Relaxed crystal structures

Na3InV2O8 (C2/m), relaxed in r2SCAN:
{"group": "C2/m", "cell": {"a": 9.059, "b": 5.784, "c": 7.067, "beta": 90.81}, "sites": [["Na", "2a", 0, 0, 0], ["Na", "4i", 0.3149, 0, 0.7697], ["In", "2c", 0, 0, 0.5], ["V", "4i", 0.3515, 0, 0.2734], ["O", "4i", 0.2346, 0, 0.4603], ["O", "4i", 0.2513, 0, 0.0761], ["O", "8j", 0.0352, 0.2558, 0.7218]]}

NaVO3 (C2/c), relaxed in PBE:
{"group": "C2/c", "cell": {"a": 10.822, "b": 9.805, "c": 5.964, "beta": 110.16}, "sites": [["Na", "4e", 0, 0.9075, 0.25], ["Na", "4e", 0, 0.2768, 0.25], ["V", "8f", 0.2927, 0.0868, 0.2749], ["O", "8f", 0.1293, 0.0983, 0.1708], ["O", "8f", 0.3595, 0.2397, 0.3231], ["O", "8f", 0.3492, -0.0042, 0.0634]]}

Na3VO4 (P-43m), relaxed in r2SCAN:
{"group": "P-43m", "cell": {"a": 4.893}, "sites": [["Na", "3c", 0, 0.5, 0.5], ["V", "1a", 0, 0, 0], ["O", "4e", 0.2029, 0.2029, 0.2029]]}

NaVO3 (Cmcm), relaxed in r2SCAN:
{"group": "Cmcm", "cell": {"a": 5.663, "b": 14.319, "c": 3.608}, "sites": [["Na", "4c", 0, 0.1923, 0.25], ["V", "4c", 0, 0.4102, 0.25], ["O", "4c", 0, 0.5504, 0.25], ["O", "8g", 0.2336, 0.3417, 0.25]]}

NaVO3 (Pnma), relaxed in r2SCAN:
{"group": "Pnma", "cell": {"a": 7.633, "b": 3.605, "c": 10.55}, "sites": [["Na", "4c", 0.9969, 0.75, 0.1416], ["V", "4c", 0.3762, 0.25, 0.0824], ["O", "4c", 0.166, 0.25, 0.0451], ["O", "4c", 0.3929, 0.25, 0.2376], ["O", "4c", 0.437, 0.75, 0.0516]]}

NaVO3 (Pnma), relaxed in PBE:
{"group": "Pnma", "cell": {"a": 7.801, "b": 3.632, "c": 10.784}, "sites": [["Na", "4c", 0.9934, 0.75, 0.1404], ["V", "4c", 0.3764, 0.25, 0.0804], ["O", "4c", 0.1676, 0.25, 0.0467], ["O", "4c", 0.3989, 0.25, 0.2329], ["O", "4c", 0.4321, 0.75, 0.0461]]}

NaVO3 (C2/m), relaxed in r2SCAN:
{"group": "C2/m", "cell": {"a": 12.207, "b": 3.592, "c": 7.81, "beta": 116.74}, "sites": [["Na", "4i", 0.8865, 0, 0.0969], ["V", "4i", 0.3247, 0, 0.6797], ["O", "4i", 0.2887, 0, 0.8607], ["O", "4i", 0.4747, 0, 0.7676], ["O", "4i", 0.7891, 0, 0.6022]]}

NaVO3 (Pnma), relaxed in r2SCAN:
{"group": "Pnma", "cell": {"a": 10.296, "b": 3.6, "c": 7.858}, "sites": [["Na", "4c", 0.1215, 0.25, 0.8949], ["V", "4c", 0.0716, 0.25, 0.3655], ["O", "4c", 0.0275, 0.25, 0.1631], ["O", "4c", 0.23, 0.25, 0.3795], ["O", "4c", 0.0244, 0.75, 0.4118]]}
